Relaxed structures: Cd2SPo

In Cd2SPo, a fraction x of the S atoms was replaced by Se. Every composition used one cell of 8 atoms with 2 of these sites, and the atoms and the lattice relaxed.

Cd2SPo (I-42d), relaxed in r2SCAN (our DFT code):
{"group": "I-42d", "cell": {"a": 6.319, "c": 12.508}, "sites": [["Cd", "8d", 0.2035, 0.75, 0.625], ["Po", "4a", 0, 0, 0], ["S", "4b", 0, 0, 0.5]]}

Cd2SPo (I-42d), relaxed in PBEsol (our DFT code):
{"group": "I-42d", "cell": {"a": 6.269, "c": 12.35}, "sites": [["Cd", "8d", 0.2028, 0.75, 0.625], ["Po", "4a", 0, 0, 0], ["S", "4b", 0, 0, 0.5]]}

Cd2SPo (I-42d), relaxed in r2SCAN+rVV10 (VASP):
{"group": "I-42d", "cell": {"a": 6.287, "c": 12.458}, "sites": [["Cd", "8d", 0.2035, 0.75, 0.625], ["Po", "4a", 0, 0, 0], ["S", "4b", 0, 0, 0.5]]}

Cd2SPo (I-42d), relaxed in r2SCAN-L (VASP):
{"group": "I-42d", "cell": {"a": 6.345, "c": 12.532}, "sites": [["Cd", "8d", 0.203, 0.75, 0.625], ["Po", "4a", 0, 0, 0], ["S", "4b", 0, 0, 0.5]]}

Cd2SPo (I-42d), relaxed in HISS+SOC (our DFT code):
{"group": "I-42d", "cell": {"a": 6.307, "c": 12.418}, "sites": [["Cd", "8d", 0.2028, 0.75, 0.625], ["Po", "4a", 0, 0, 0], ["S", "4b", 0, 0, 0.5]]}

Cd2SPo (I-42d), relaxed in WC (SIESTA):
{"group": "I-42d", "cell": {"a": 6.293, "c": 12.357}, "sites": [["Cd", "8d", 0.2018, 0.75, 0.625], ["Po", "4a", 0, 0, 0], ["S", "4b", 0, 0, 0.5]]}

Cd4SeSPo2 (I-4), relaxed in r2SCAN (our DFT code):
{"group": "I-4", "cell": {"a": 6.382, "c": 12.667}, "sites": [["Cd", "8g", 0.2109, 0.7573, 0.6221], ["Po", "2a", 0, 0, 0], ["Po", "2c", 0, 0.5, 0.25], ["S", "2b", 0, 0, 0.5], ["Se", "2d", 0, 0.5, 0.75]]}

Cd4SeSPo2 (I-4), relaxed in PBEsol (our DFT code):
{"group": "I-4", "cell": {"a": 6.331, "c": 12.517}, "sites": [["Cd", "8g", 0.2106, 0.7577, 0.6221], ["Po", "2a", 0, 0, 0], ["Po", "2c", 0, 0.5, 0.25], ["S", "2b", 0, 0, 0.5], ["Se", "2d", 0, 0.5, 0.75]]}

Cd4SeSPo2 (I-4), relaxed in r2SCAN+rVV10 (VASP):
{"group": "I-4", "cell": {"a": 6.35, "c": 12.612}, "sites": [["Cd", "8g", 0.211, 0.7574, 0.6221], ["Po", "2a", 0, 0, 0], ["Po", "2c", 0, 0.5, 0.25], ["S", "2b", 0, 0, 0.5], ["Se", "2d", 0, 0.5, 0.75]]}

Cd4SeSPo2 (I-4), relaxed in r2SCAN-L (VASP):
{"group": "I-4", "cell": {"a": 6.41, "c": 12.716}, "sites": [["Cd", "8g", 0.2108, 0.7576, 0.622], ["Po", "2a", 0, 0, 0], ["Po", "2c", 0, 0.5, 0.25], ["S", "2b", 0, 0, 0.5], ["Se", "2d", 0, 0.5, 0.75]]}

Cd4SeSPo2 (I-4), relaxed in HISS+SOC (our DFT code):
{"group": "I-4", "cell": {"a": 6.369, "c": 12.59}, "sites": [["Cd", "8g", 0.2101, 0.7574, 0.6221], ["Po", "2a", 0, 0, 0], ["Po", "2c", 0, 0.5, 0.25], ["S", "2b", 0, 0, 0.5], ["Se", "2d", 0, 0.5, 0.75]]}

Cd4SeSPo2 (I-4), relaxed in WC (SIESTA):
{"group": "I-4", "cell": {"a": 6.358, "c": 12.529}, "sites": [["Cd", "8g", 0.2097, 0.7579, 0.6219], ["Po", "2a", 0, 0, 0], ["Po", "2c", 0, 0.5, 0.25], ["S", "2b", 0, 0, 0.5], ["Se", "2d", 0, 0.5, 0.75]]}

Cd2SePo (I-42d), relaxed in r2SCAN (our DFT code):
{"group": "I-42d", "cell": {"a": 6.445, "c": 12.828}, "sites": [["Cd", "8d", 0.2182, 0.75, 0.625], ["Po", "4a", 0, 0, 0], ["Se", "4b", 0, 0, 0.5]]}

Cd2SePo (I-42d), relaxed in PBEsol (our DFT code):
{"group": "I-42d", "cell": {"a": 6.394, "c": 12.683}, "sites": [["Cd", "8d", 0.218, 0.75, 0.625], ["Po", "4a", 0, 0, 0], ["Se", "4b", 0, 0, 0.5]]}

Cd2SePo (I-42d), relaxed in r2SCAN-L (VASP):
{"group": "I-42d", "cell": {"a": 6.47, "c": 12.89}, "sites": [["Cd", "8d", 0.2181, 0.75, 0.625], ["Po", "4a", 0, 0, 0], ["Se", "4b", 0, 0, 0.5]]}

Cd2SePo (I-42d), relaxed in HISS+SOC (our DFT code):
{"group": "I-42d", "cell": {"a": 6.43, "c": 12.759}, "sites": [["Cd", "8d", 0.2174, 0.75, 0.625], ["Po", "4a", 0, 0, 0], ["Se", "4b", 0, 0, 0.5]]}
